Relaxed crystal structures

Mg4SiS6 (Cc), relaxed in HSE06:
{"group": "Cc", "cell": {"a": 12.111, "b": 6.896, "c": 12.189, "beta": 110.71}, "sites": [["Mg", "4a", 0, 0.0832, 0], ["Mg", "4a", 0.1346, 0.3102, 0.3477], ["Mg", "4a", 0.3219, 0.3848, 0.6913], ["Mg", "4a", 0.3483, 0.1097, 0.0019], ["Si", "4a", 0.0707, 0.2226, 0.7532], ["S", "4a", 0.1194, 0.4714, 0.6787], ["S", "4a", 0.1383, 0.0312, 0.2056], ["S", "4a", 0.1435, 0.2659, 0.937], ["S", "4a", 0.3244, 0.2433, 0.507], ["S", "4a", 0.3852, 0.271, 0.1941], ["S", "4a", 0.452, 0.2769, 0.8864]]}

Cd4GeS6 (Cc), relaxed in HSEsol:
{"group": "Cc", "cell": {"a": 12.32, "b": 7.096, "c": 12.36, "beta": 110.13}, "sites": [["Cd", "4a", 0, 0.0803, 0], ["Cd", "4a", 0.1337, 0.2998, 0.344], ["Cd", "4a", 0.3174, 0.388, 0.6909], ["Cd", "4a", 0.3445, 0.1065, 0.0023], ["Ge", "4a", 0.0677, 0.2289, 0.7541], ["S", "4a", 0.1136, 0.4804, 0.6747], ["S", "4a", 0.1417, 0.0208, 0.2038], ["S", "4a", 0.1433, 0.2735, 0.9406], ["S", "4a", 0.3228, 0.2451, 0.5063], ["S", "4a", 0.3796, 0.2633, 0.1986], ["S", "4a", 0.4495, 0.2765, 0.8855]]}

Cd4SiSe6 (Cc), relaxed in HSE06:
{"group": "Cc", "cell": {"a": 13.017, "b": 7.465, "c": 13.012, "beta": 110.22}, "sites": [["Cd", "4a", 0, 0.0708, 0], ["Cd", "4a", 0.1342, 0.2986, 0.3445], ["Cd", "4a", 0.3207, 0.3929, 0.6946], ["Cd", "4a", 0.3432, 0.1047, 0.0054], ["Si", "4a", 0.0698, 0.229, 0.7566], ["Se", "4a", 0.1157, 0.4751, 0.6784], ["Se", "4a", 0.1421, 0.268, 0.9404], ["Se", "4a", 0.1404, 0.0168, 0.2057], ["Se", "4a", 0.324, 0.2495, 0.508], ["Se", "4a", 0.3854, 0.2578, 0.204], ["Se", "4a", 0.4497, 0.2678, 0.8866]]}

Cd4SiS6 (Cc), relaxed in HSE06:
{"group": "Cc", "cell": {"a": 12.48, "b": 7.127, "c": 12.511, "beta": 110.6}, "sites": [["Cd", "4a", 0, 0.0755, 0], ["Cd", "4a", 0.1333, 0.3015, 0.3453], ["Cd", "4a", 0.3197, 0.3888, 0.6929], ["Cd", "4a", 0.3451, 0.1049, 0.003], ["Si", "4a", 0.0693, 0.2269, 0.7552], ["S", "4a", 0.1162, 0.469, 0.6812], ["S", "4a", 0.137, 0.016, 0.2063], ["S", "4a", 0.1407, 0.2631, 0.935], ["S", "4a", 0.3236, 0.2485, 0.5073], ["S", "4a", 0.3888, 0.2631, 0.2002], ["S", "4a", 0.45, 0.2707, 0.8862]]}

Hg4SiS6 (Cc), relaxed in HSE06:
{"group": "Cc", "cell": {"a": 12.512, "b": 7.195, "c": 12.529, "beta": 110.19}, "sites": [["Hg", "4a", 0, 0.0618, 0], ["Hg", "4a", 0.1309, 0.3078, 0.3471], ["Hg", "4a", 0.317, 0.3809, 0.6936], ["Hg", "4a", 0.3371, 0.0972, 0.0049], ["Si", "4a", 0.0643, 0.2282, 0.7541], ["S", "4a", 0.1143, 0.4696, 0.6825], ["S", "4a", 0.134, 0.262, 0.9336], ["S", "4a", 0.1322, 0.0122, 0.2057], ["S", "4a", 0.3204, 0.2532, 0.5055], ["S", "4a", 0.3847, 0.2605, 0.1999], ["S", "4a", 0.4448, 0.2641, 0.8851]]}

Mg4GeS6 (Cc), relaxed in HSE06:
{"group": "Cc", "cell": {"a": 12.157, "b": 6.991, "c": 12.241, "beta": 110.24}, "sites": [["Mg", "4a", 0, 0.0838, 0], ["Mg", "4a", 0.1376, 0.3031, 0.3468], ["Mg", "4a", 0.3231, 0.3851, 0.6903], ["Mg", "4a", 0.3492, 0.1097, 0.0009], ["Ge", "4a", 0.0722, 0.2218, 0.7534], ["S", "4a", 0.1234, 0.4793, 0.6793], ["S", "4a", 0.1418, 0.0372, 0.2023], ["S", "4a", 0.1465, 0.2642, 0.9424], ["S", "4a", 0.3256, 0.2406, 0.5069], ["S", "4a", 0.3809, 0.2736, 0.1896], ["S", "4a", 0.4534, 0.2804, 0.8857]]}
